Relaxed surfaces of TiSi39C40 (Pm)

Miller indices refer to the conventional cell with roughly a = 21.3 Å, b = 3.1 Å, c = 12.7 Å, beta = 98.0°. A slab's termination, or an adsorbate's site, needn't be the most stable one. Unless it was free, the lattice is the bulk crystal's, which may come from another functional.

A (001) slab (40 C, 39 Si and 1 Ti atoms), relaxed in r2SCAN with the first 32 atoms held:
80
Lattice="3.0839 0 0 0 21.3926 0 0 0 25.4264" pbc="T T F"
Si 0 -0.002 10.511
Si 1.542 2.681 10.511
Si 0 5.356 10.499
Si 1.542 8.024 10.505
Si 0 10.693 10.507
Si 1.542 13.361 10.509
Si 0 16.032 10.51
Si 1.542 18.704 10.515
C 1.542 2.68 12.401
C 0 5.356 12.386
C 1.542 8.025 12.395
C 0 10.693 12.397
C 1.542 13.362 12.399
C 0 16.032 12.401
C 1.542 18.703 12.403
C 0 21.387 12.405
Si 0 1.784 13.022
Si 1.542 4.468 13.011
Si 0 7.136 13.021
Si 1.542 9.804 13.024
Si 0 12.472 13.026
Si 1.542 15.141 13.027
Si 0 17.812 13.029
Si 1.542 20.486 13.021
C 0 1.789 14.922
C 1.542 4.476 14.892
C 0 7.141 14.911
C 1.542 9.807 14.914
C 0 12.472 14.916
C 1.542 15.137 14.917
C 0 17.805 14.919
C 1.542 20.474 14.907
C 1.542 2.667 7.605
C 0 5.343 7.594
C 1.542 8.019 7.601
C 0 10.691 7.6
C 1.542 13.364 7.606
C 0 16.037 7.606
C 1.542 18.71 7.613
C 0 21.385 7.612
Si 0 3.562 7.948
Si 1.542 6.236 7.946
Si 1.542 0.886 7.96
Si 0 8.911 7.953
Si 1.542 11.582 7.955
Si 0 14.256 7.955
Si 1.542 16.928 7.961
Si 0 19.603 7.96
C 0 3.571 9.95
C 1.542 6.245 9.944
C 1.542 0.894 9.959
C 0 8.914 9.953
C 1.542 11.582 9.953
C 0 14.252 9.957
C 1.542 16.924 9.958
C 0 19.603 9.962
Si 0 3.57 15.497
Si 1.542 6.212 15.497
Si 1.542 11.563 15.497
Si 1.542 16.902 15.5
Si 1.542 0.905 15.552
Si 0 8.935 15.56
Si 0 14.275 15.558
Si 0 19.631 15.552
C 0 3.654 17.313
C 1.542 0.897 17.412
C 0 8.929 17.468
C 1.542 11.578 17.467
C 0 14.301 17.475
C 1.542 16.943 17.466
C 0 19.665 17.52
C 1.542 6.197 17.563
Si 0 12.527 17.646
Si 0 7.158 17.707
Si 0 17.887 17.667
Ti 0 1.899 18.237
Si 1.542 4.293 18.15
Si 1.542 20.616 18.225
Si 1.542 9.777 18.343
Si 1.542 15.145 18.337

A (20-1) slab (80 C, 78 Si and 2 Ti atoms), relaxed in r2SCAN with the first 86 atoms held:
160
Lattice="3.0839 0 0 0 30.8917 0 0 0 32.2612" pbc="T T F"
C 0 1.553 11.731
C 0 4.648 11.746
C 0 13.888 11.72
C 0 16.976 11.709
C 0 20.035 11.674
C 0 29.347 11.732
Si 0 10.297 12.082
Si 0 25.75 12.087
C 1.542 11.322 12.447
C 1.542 26.775 12.459
Si 1.542 1.551 12.821
Si 1.542 4.645 12.826
Si 1.542 7.725 12.814
Si 1.542 16.974 12.803
Si 1.542 20.034 12.758
Si 1.542 23.179 12.776
C 0 8.753 13.174
C 0 24.202 13.188
Si 0 14.406 13.535
Si 0 29.873 13.545
C 1.542 21.598 13.747
C 1.542 0.003 13.912
C 1.542 3.095 13.908
C 1.542 6.179 13.913
C 1.542 15.43 13.902
C 1.542 18.519 13.893
Si 1.542 11.837 14.262
Si 1.542 27.31 14.271
C 0 12.863 14.627
C 0 28.332 14.636
Si 0 3.09 14.998
Si 0 6.177 14.995
Si 0 9.262 14.99
Si 0 18.514 14.993
Ti 0 21.671 14.978
Si 0 24.758 15.016
C 1.542 10.292 15.351
C 1.542 25.779 15.365
Si 1.542 0.518 15.727
Si 1.542 15.946 15.719
C 0 1.541 16.092
C 0 4.632 16.086
C 0 7.711 16.082
C 0 16.966 16.091
C 0 20.004 16.134
C 0 23.298 16.179
Si 0 13.378 16.443
Si 0 28.842 16.455
C 1.542 14.404 16.809
C 1.542 29.867 16.819
Si 1.542 4.627 17.176
Si 1.542 7.709 17.164
Si 1.542 10.8 17.167
Si 1.542 20.065 17.2
Si 1.542 23.216 17.229
Si 1.542 26.273 17.195
C 0 11.831 17.529
C 0 27.302 17.551
Si 0 2.057 17.907
Si 0 17.5 17.911
C 1.542 9.241 18.248
C 1.542 3.08 18.272
C 1.542 6.17 18.262
C 1.542 18.517 18.298
C 1.542 21.633 18.278
C 1.542 24.745 18.322
Si 1.542 14.929 18.621
Si 1.542 30.381 18.635
C 0 0.514 18.999
C 0 15.952 19.001
Si 0 9.237 19.328
Si 0 12.342 19.346
Si 0 6.165 19.354
Si 0 21.631 19.372
Si 0 24.737 19.394
Si 0 27.811 19.37
C 1.542 13.382 19.701
C 1.542 28.839 19.729
Si 1.542 3.596 20.086
Si 1.542 19.05 20.101
C 0 7.708 20.441
C 0 10.767 20.406
C 0 4.62 20.452
C 0 20.079 20.464
C 0 23.177 20.463
C 0 26.271 20.478
C 0 14.743 7.603
C 0 16.14 7.614
C 0 28.442 7.844
Si 0 7.374 8.031
Si 0 22.77 8.008
C 1.542 8.231 8.078
C 1.542 23.615 8.058
Si 1.542 1.513 8.33
Si 1.542 14.099 8.405
Si 1.542 16.798 8.424
Si 1.542 20.059 8.473
Si 1.542 29.17 8.489
Si 1.542 4.644 8.632
C 0 5.643 8.738
C 0 21.048 8.717
Si 0 26.989 9.24
Si 0 11.406 9.282
C 1.542 12.414 9.364
C 1.542 18.435 9.422
C 1.542 30.844 9.48
C 1.542 3.065 9.573
C 1.542 15.429 9.721
Si 1.542 8.789 9.838
Si 1.542 24.268 9.799
C 1.542 27.756 9.787
C 0 9.823 10.244
C 0 25.268 10.17
Si 0 18.475 10.565
Si 0 21.629 10.63
Si 0 30.876 10.587
Si 0 3.074 10.656
Si 0 6.197 10.667
Si 0 15.437 10.702
C 1.542 7.249 10.985
C 1.542 22.688 10.95
Si 1.542 12.878 11.364
Si 1.542 28.348 11.467
Si 0 1.061 20.826
Si 0 16.46 20.847
C 1.542 2.062 21.184
C 1.542 17.478 21.183
Si 1.542 7.705 21.517
Si 1.542 10.791 21.496
Si 1.542 13.866 21.539
Si 1.542 23.165 21.533
Si 1.542 26.265 21.527
Si 1.542 29.338 21.569
C 0 14.886 21.865
C 0 30.326 21.911
Si 0 5.083 22.3
Si 0 20.574 22.326
C 1.542 6.13 22.63
C 1.542 9.263 22.591
C 1.542 12.3 22.558
C 1.542 24.743 22.591
C 1.542 21.626 22.651
C 1.542 27.786 22.69
Si 1.542 2.599 23.173
Si 1.542 18.137 23.165
C 0 3.547 23.262
C 0 19.072 23.307
Si 0 0.274 23.571
Si 0 9.378 23.72
Si 0 15.433 23.715
Si 0 24.844 23.676
Si 0 27.36 23.677
C 1.542 16.421 23.813
Ti 0 12.235 23.864
C 1.542 0.963 24.047
Si 1.542 7.088 24.194
Si 1.542 22.592 24.222
C 0 7.794 24.673
C 0 23.325 24.697
C 0 13.915 24.779

A (20-1) slab (80 C, 78 Si and 2 Ti atoms), relaxed in r2SCAN with the first 86 atoms held:
160
Lattice="3.0839 0 0 0 30.8917 0 0 0 32.2612" pbc="T T F"
C 0 1.553 11.731
C 0 4.648 11.746
C 0 13.888 11.72
C 0 16.976 11.709
C 0 20.035 11.674
C 0 29.347 11.732
Si 0 10.297 12.082
Si 0 25.75 12.087
C 1.542 11.322 12.447
C 1.542 26.775 12.459
Si 1.542 1.551 12.821
Si 1.542 4.645 12.826
Si 1.542 7.725 12.814
Si 1.542 16.974 12.803
Si 1.542 20.034 12.758
Si 1.542 23.179 12.776
C 0 8.753 13.174
C 0 24.202 13.188
Si 0 14.406 13.535
Si 0 29.873 13.545
C 1.542 21.598 13.747
C 1.542 0.003 13.912
C 1.542 3.095 13.908
C 1.542 6.179 13.913
C 1.542 15.43 13.902
C 1.542 18.519 13.893
Si 1.542 11.837 14.262
Si 1.542 27.31 14.271
C 0 12.863 14.627
C 0 28.332 14.636
Si 0 3.09 14.998
Si 0 6.177 14.995
Si 0 9.262 14.99
Si 0 18.514 14.993
Ti 0 21.671 14.978
Si 0 24.758 15.016
C 1.542 10.292 15.351
C 1.542 25.779 15.365
Si 1.542 0.518 15.727
Si 1.542 15.946 15.719
C 0 1.541 16.092
C 0 4.632 16.086
C 0 7.711 16.082
C 0 16.966 16.091
C 0 20.004 16.134
C 0 23.298 16.179
Si 0 13.378 16.443
Si 0 28.842 16.455
C 1.542 14.404 16.809
C 1.542 29.867 16.819
Si 1.542 4.627 17.176
Si 1.542 7.709 17.164
Si 1.542 10.8 17.167
Si 1.542 20.065 17.2
Si 1.542 23.216 17.229
Si 1.542 26.273 17.195
C 0 11.831 17.529
C 0 27.302 17.551
Si 0 2.057 17.907
Si 0 17.5 17.911
C 1.542 9.241 18.248
C 1.542 3.08 18.272
C 1.542 6.17 18.262
C 1.542 18.517 18.298
C 1.542 21.633 18.278
C 1.542 24.745 18.322
Si 1.542 14.929 18.621
Si 1.542 30.381 18.635
C 0 0.514 18.999
C 0 15.952 19.001
Si 0 9.237 19.328
Si 0 12.342 19.346
Si 0 6.165 19.354
Si 0 21.631 19.372
Si 0 24.737 19.394
Si 0 27.811 19.37
C 1.542 13.382 19.701
C 1.542 28.839 19.729
Si 1.542 3.596 20.086
Si 1.542 19.05 20.101
C 0 7.708 20.441
C 0 10.767 20.406
C 0 4.62 20.452
C 0 20.079 20.464
C 0 23.177 20.463
C 0 26.271 20.478
C 0 14.745 7.603
C 0 16.14 7.614
C 0 28.44 7.841
Si 0 7.373 8.029
Si 0 22.767 8.008
C 1.542 8.229 8.085
C 1.542 23.611 8.06
Si 1.542 1.505 8.353
Si 1.542 14.099 8.405
Si 1.542 16.799 8.424
Si 1.542 20.05 8.46
Si 1.542 29.155 8.484
Si 1.542 4.646 8.63
C 0 5.642 8.734
C 0 21.044 8.715
Si 0 26.995 9.237
Si 0 11.408 9.271
C 1.542 12.414 9.36
C 1.542 18.433 9.423
C 1.542 30.837 9.478
C 1.542 3.065 9.568
C 1.542 15.428 9.721
Si 1.542 8.797 9.842
Si 1.542 24.271 9.798
C 1.542 27.758 9.788
C 0 9.827 10.246
C 0 25.27 10.17
Si 0 18.474 10.565
Si 0 21.629 10.629
Si 0 30.87 10.588
Si 0 3.074 10.657
Si 0 6.196 10.665
Si 0 15.437 10.703
C 1.542 22.688 10.949
C 1.542 7.25 10.983
Si 1.542 12.877 11.362
Si 1.542 28.345 11.466
Si 0 1.061 20.823
Si 0 16.471 20.841
C 1.542 2.06 21.184
C 1.542 17.49 21.172
Si 1.542 7.705 21.514
Si 1.542 10.798 21.495
Si 1.542 23.162 21.535
Si 1.542 26.264 21.527
Si 1.542 13.872 21.554
Si 1.542 29.338 21.569
C 0 14.901 21.881
C 0 30.325 21.911
Si 0 5.091 22.304
Si 0 20.567 22.331
C 1.542 6.14 22.627
C 1.542 9.264 22.586
C 1.542 12.299 22.558
C 1.542 24.74 22.59
C 1.542 21.62 22.661
C 1.542 27.785 22.691
Si 1.542 18.08 23.102
Si 1.542 2.611 23.159
C 0 3.562 23.271
C 0 19.032 23.27
Si 0 0.278 23.567
Si 0 9.364 23.706
Si 0 24.845 23.675
Si 0 27.356 23.675
Si 0 15.423 23.771
Ti 0 12.225 23.876
C 1.542 16.401 23.853
C 1.542 0.973 24.038
Si 1.542 7.088 24.199
Si 1.542 22.599 24.227
C 0 7.794 24.681
C 0 23.329 24.702
C 0 13.882 24.791

A (201) slab (80 C, 78 Si and 2 Ti atoms), relaxed in r2SCAN with the first 70 atoms held:
160
Lattice="3.0839 0 0 0 35.4697 0 0 0 29.5963" pbc="T T F"
C 1.542 30.278 11.629
Si 0 6.276 11.731
C 1.542 12.537 11.672
Si 0 24.015 11.732
Si 0 16.638 12.017
Si 0 34.428 11.953
C 1.542 33.371 12.132
Si 0 9.318 12.237
C 1.542 15.573 12.201
Si 0 27.056 12.228
C 0 4.579 12.555
C 0 22.316 12.576
Si 0 12.362 12.748
Si 0 30.113 12.695
Si 1.542 1.356 13.115
C 0 7.62 13.059
Si 1.542 19.077 13.141
C 0 25.359 13.067
C 0 0.282 13.303
C 0 17.999 13.33
Si 1.542 4.398 13.626
C 0 10.661 13.566
Si 1.542 22.128 13.645
C 0 28.41 13.561
Si 1.542 32.561 13.828
Si 1.542 14.773 13.899
C 0 31.513 13.93
Si 1.542 7.44 14.132
C 0 13.707 14.086
Si 1.542 25.163 14.141
C 1.542 2.7 14.449
C 1.542 20.428 14.47
Si 1.542 10.487 14.641
Si 1.542 28.183 14.64
C 1.542 5.742 14.955
Si 0 17.198 15.038
C 1.542 23.47 14.973
Si 0 34.948 15.015
C 1.542 16.123 15.224
C 1.542 33.869 15.204
Si 0 2.517 15.519
C 1.542 8.786 15.46
Si 0 20.246 15.542
C 1.542 26.496 15.475
Ti 0 30.613 15.741
Si 0 12.904 15.786
Si 0 5.562 16.027
C 1.542 11.838 15.972
Si 0 23.288 16.047
C 1.542 29.414 16.027
C 0 0.823 16.353
C 0 18.549 16.368
Si 0 8.612 16.535
Si 0 26.327 16.562
C 0 3.859 16.846
Si 1.542 15.321 16.932
C 0 21.59 16.871
Si 1.542 33.081 16.935
C 0 14.247 17.117
C 0 32.042 17.181
Si 1.542 0.645 17.429
C 0 6.909 17.353
Si 1.542 18.367 17.44
C 0 24.627 17.381
Si 1.542 11.035 17.672
Si 1.542 28.713 17.74
Si 1.542 3.679 17.917
C 0 9.971 17.858
Si 1.542 21.409 17.945
C 0 27.646 17.927
C 1.542 23.543 7.643
C 1.542 5.987 7.65
Si 0 6.855 7.742
C 1.542 31.789 7.735
Si 0 10.121 7.833
C 1.542 14.083 7.769
Si 0 24.454 7.753
Si 0 27.79 7.795
C 1.542 15.427 8.017
Ti 0 20.572 7.974
C 1.542 33.137 7.971
C 1.542 1.69 8.353
Si 0 2.551 8.448
C 1.542 19.503 8.415
Si 0 30.98 8.447
Si 0 13.274 8.483
C 0 8.418 8.722
C 0 26.057 8.698
Si 0 33.695 8.901
Si 0 15.983 8.963
C 0 29.18 9.128
C 0 11.484 9.168
Si 1.542 5.118 9.289
Si 1.542 22.801 9.404
C 0 4.071 9.495
C 0 21.809 9.615
Si 1.542 8.198 9.817
Si 1.542 25.906 9.812
C 0 32.122 9.937
Si 1.542 0.764 9.951
C 0 14.395 9.976
Si 1.542 18.542 9.999
C 0 35.157 10.145
C 0 17.426 10.206
Si 1.542 11.257 10.287
Si 1.542 28.981 10.251
C 1.542 6.473 10.656
C 1.542 24.226 10.675
Si 1.542 14.228 10.95
Si 1.542 31.98 10.915
C 1.542 9.539 11.133
C 1.542 27.27 11.111
Si 0 3.205 11.226
Si 0 20.928 11.251
C 1.542 2.11 11.381
C 1.542 19.847 11.422
C 1.542 16.675 18.219
C 1.542 34.44 18.221
Si 1.542 6.729 18.45
Si 1.542 24.447 18.484
C 1.542 1.991 18.737
Si 0 13.435 18.843
C 1.542 19.71 18.753
Si 0 31.173 18.865
C 1.542 12.392 19.005
C 1.542 30.119 19.032
C 1.542 4.971 19.306
Si 0 16.482 19.252
C 1.542 22.687 19.341
Si 0 34.231 19.253
Si 0 9.238 19.616
Si 0 26.929 19.686
Si 0 1.749 19.777
C 1.542 8.157 19.774
Si 0 19.465 19.79
C 1.542 25.851 19.837
C 0 14.856 20.128
C 0 32.609 20.148
Si 0 4.783 20.432
Si 0 22.49 20.466
C 0 0.071 20.563
C 0 17.783 20.564
C 0 10.638 20.804
C 0 28.356 20.845
Si 1.542 11.626 20.881
Si 1.542 29.351 20.903
C 0 3.014 21.233
Si 1.542 6.99 21.193
Si 1.542 14.739 21.2
Si 1.542 24.675 21.247
Si 1.542 32.483 21.215
C 0 20.715 21.255
C 0 6.221 21.564
Si 1.542 17.46 21.629
C 0 23.908 21.62
Si 1.542 35.225 21.632
Si 1.542 2.303 22.036
C 1.542 13.121 21.981
C 1.542 30.86 21.989
Si 1.542 20.004 22.056
